Relaxed crystal structures

Zr2Ir (Pnma), relaxed in r2SCAN:
{"group": "Pnma", "cell": {"a": 6.657, "b": 4.504, "c": 8.216}, "sites": [["Zr", "4c", 0.993, 0.25, 0.827], ["Zr", "4c", 0.3497, 0.25, 0.0858], ["Ir", "4c", 0.7554, 0.25, 0.0857]]}

Zr9W4B (P63/mmc), relaxed in LDA:
{"group": "P6_3/mmc", "cell": {"a": 8.479, "c": 8.468}, "sites": [["Zr", "6h", 0.5392, 0.0784, 0.25], ["Zr", "12k", 0.2031, 0.4062, 0.0566], ["W", "2a", 0, 0, 0], ["W", "6h", 0.8896, 0.7792, 0.25], ["B", "2c", "1/3", "2/3", 0.25]]}
